Relaxed structures from a DFT study of these cases:
- solid Si3O3Cl6 (SMILES Cl[Si]1(Cl)O[Si](Cl)(Cl)O[Si](Cl)(Cl)O1); molecular crystal, 2 formula units per primitive cell
- gaseous Si3O3Cl6 (SMILES Cl[Si]1(Cl)O[Si](Cl)(Cl)O[Si](Cl)(Cl)O1); 2 formula units per primitive cell

They can include metastable forms, forms that only their symmetry keeps from distorting, and reference structures, such as a clean host or a free molecule. Many lattices were held, and may come from another functional.

The crystal (Si3O3Cl6), relaxed in rev-vdW-DF2 with the lattice free:
{"group": "P-1", "cell": {"a": 6.349, "b": 8.62, "c": 11.102, "alpha": 78.02, "beta": 78.05, "gamma": 73.34}, "sites": [["Cl", "2i", 0.1371, 0.1416, 0.6934], ["Cl", "2i", 0.2163, 0.3029, 0.0805], ["Cl", "2i", 0.2167, 0.4434, 0.3784], ["Cl", "2i", 0.2318, 0.816, 0.9864], ["Cl", "2i", 0.236, 0.7065, 0.6661], ["Cl", "2i", 0.3174, 0.0019, 0.3757], ["O", "2i", 0.4603, 0.3528, 0.6436], ["O", "2i", 0.4608, 0.1449, 0.8562], ["O", "2i", 0.4813, 0.4492, 0.8516], ["Si", "2i", 0.4375, 0.1679, 0.7088], ["Si", "2i", 0.4807, 0.2725, 0.942], ["Si", "2i", 0.4883, 0.5056, 0.7006]]}

A free molecule (6 Cl, 3 O and 3 Si atoms), relaxed in rev-vdW-DF2:
12
pbc="F F F"
Cl -2.184 -1.846 -1.713
Cl -2.252 1.463 -1.975
Cl 2.748 -1.678 -0.865
Cl 2.68 1.631 -1.127
Cl -0.462 -1.44 2.971
Cl -0.529 1.869 2.709
O 0.262 -0.114 -1.503
O -1.437 0.012 0.527
O 1.174 0.101 0.976
Si -1.328 -0.115 -1.104
Si 1.624 -0.014 -0.596
Si -0.297 0.129 1.7
